Relaxed structures: Mg0.375Cd0.125Zn0.5O/Cd0.125Zn0.875O on GaN(10−10)

Each layer is strained to the substrate's lattice, and an alloy is one quasirandom cell.

Bulk Mg0.375Cd0.125Zn0.5O, strained in its (10-10) plane (2 Cd, 6 Mg, 16 O and 8 Zn atoms), relaxed in r2SCAN+rVV10:
32
Lattice="10.362 0 0 0 6.364 0 0 -3.182 5.8374" pbc="T T T"
O 0.703 1.596 0.919
Zn 3.82 1.588 0.943
Zn 9.075 1.649 0.948
O 5.772 1.705 0.89
O 5.789 4.673 0.896
Mg 9.077 4.738 0.929
O 0.685 4.754 0.913
Zn 3.836 4.763 0.953
Mg 1.301 -0.014 1.891
O 8.637 -0.005 1.857
Mg 6.434 3.187 1.938
O 3.272 -0.006 1.964
Cd 6.455 0.009 2.016
Zn 1.269 3.18 1.966
O 3.238 3.177 1.993
O 8.424 3.204 1.986
O 0.976 -0.007 3.83
O 0.611 3.17 3.849
O 5.87 3.178 3.822
Mg 3.758 -0.009 3.89
Cd 9.151 0.011 3.935
Zn 3.887 3.183 3.863
Mg 8.992 3.175 3.888
O 5.725 0.018 4.025
Zn 1.31 -1.647 4.882
O 3.272 -1.627 4.892
Zn 6.385 -1.598 4.889
Zn 1.329 1.628 4.885
O 3.292 1.616 4.895
Mg 6.381 1.619 4.903
O 8.364 -1.698 4.973
O 8.341 1.699 4.974

A superlattice of the two layers (8 Cd, 12 Mg, 64 O and 44 Zn atoms), relaxed in r2SCAN:
128
Lattice="10.362 0 0 0 6.364 0 0 0 23.3573" pbc="T T T"
O 5.782 1.726 0.808
O 5.798 4.645 0.803
Zn 9.083 1.658 0.92
Mg 9.088 4.728 0.905
O 0.697 1.59 1.029
Zn 3.828 1.587 0.986
O 0.676 4.791 1.023
Zn 3.843 4.778 0.984
O 8.558 6.359 1.78
Mg 6.446 3.184 1.901
Mg 1.349 0.002 1.95
Cd 6.389 0.005 1.97
Zn 1.276 3.198 2.008
O 3.258 3.187 2.012
O 8.422 3.207 1.971
O 3.32 6.363 2.027
O 5.894 3.164 3.798
O 0.953 0 3.859
Cd 9.123 0.005 3.857
O 0.612 3.175 3.881
Zn 3.91 3.185 3.88
Mg 8.996 3.169 3.877
Mg 3.798 6.355 3.931
O 5.761 0.007 4.019
Zn 1.332 1.628 4.896
O 3.305 1.615 4.901
Mg 6.411 1.609 4.902
Zn 1.314 4.729 4.888
O 3.286 4.74 4.899
Zn 6.414 4.747 4.894
O 8.363 1.687 4.963
O 8.387 4.665 4.961
O 5.826 1.491 6.741
O 5.81 4.872 6.741
O 0.686 1.583 6.751
Zn 3.87 1.577 6.787
Mg 9.081 1.556 6.768
O 0.708 4.785 6.755
Zn 3.855 4.78 6.778
Zn 9.076 4.812 6.789
Mg 1.327 3.179 7.689
O 8.642 3.167 7.729
Zn 1.272 0.008 7.784
O 8.435 0.016 7.824
O 3.3 3.178 7.777
O 3.25 6.362 7.82
Mg 6.456 6.363 7.79
Cd 6.466 3.183 7.914
O 1.007 3.181 9.601
Zn 3.896 0 9.687
Mg 3.756 3.172 9.692
O 5.875 6.341 9.677
O 0.612 6.359 9.659
Mg 8.997 6.352 9.724
Cd 9.195 3.185 9.827
O 5.716 3.187 9.935
Zn 1.322 1.548 10.662
O 3.289 1.568 10.697
Zn 1.338 4.812 10.659
O 3.308 4.784 10.701
O 8.348 1.465 10.809
Zn 6.39 1.559 10.767
Mg 6.376 4.796 10.792
O 8.315 4.888 10.805
O 0.566 1.731 12.447
O 0.572 4.631 12.441
Zn 3.897 1.627 12.555
Zn 3.888 4.726 12.575
Zn 8.974 4.756 12.637
O 5.869 1.582 12.678
Zn 8.969 1.607 12.654
O 5.861 4.777 12.678
O 3.309 0 13.426
Zn 1.259 3.18 13.577
O 3.248 3.173 13.634
Cd 1.142 6.363 13.616
Zn 6.509 6.357 13.644
Zn 6.425 3.185 13.686
O 8.402 3.186 13.686
O 8.509 6.36 13.696
Cd 3.88 0 15.49
O 0.67 3.183 15.47
Zn 3.812 3.179 15.541
Zn 9.053 3.184 15.544
O 6.062 0 15.551
O 5.797 3.182 15.556
Zn 8.98 6.363 15.614
O 0.597 0 15.686
Zn 1.218 1.624 16.581
Zn 6.472 1.624 16.564
O 8.441 1.626 16.582
O 3.18 1.688 16.641
Zn 1.22 4.741 16.581
O 3.182 4.673 16.64
Zn 6.47 4.74 16.565
O 8.439 4.739 16.584
O 0.591 1.488 18.413
O 5.874 1.58 18.435
O 5.874 4.789 18.436
O 0.591 4.881 18.412
Zn 3.892 1.567 18.452
Zn 9.002 1.563 18.464
Zn 3.892 4.799 18.452
Zn 9.001 4.805 18.465
O 3.395 3.183 19.394
Zn 6.498 3.184 19.399
Zn 1.278 0.003 19.482
O 3.268 0.001 19.503
Zn 6.431 0.004 19.483
O 8.401 0.003 19.512
O 8.494 3.184 19.47
Cd 1.228 3.185 19.584
O 6.119 3.183 21.309
O 0.663 0.003 21.367
Zn 3.832 0.002 21.401
O 5.818 0.006 21.357
Zn 9.048 0 21.37
Zn 8.959 3.191 21.383
Cd 3.949 3.18 21.474
O 0.573 3.189 21.636
Zn 6.499 1.566 22.366
O 8.471 1.577 22.407
Zn 6.504 4.805 22.351
O 8.473 4.797 22.41
O 3.161 1.466 22.515
Zn 1.205 1.553 22.483
Zn 1.218 4.821 22.486
O 3.169 4.899 22.516
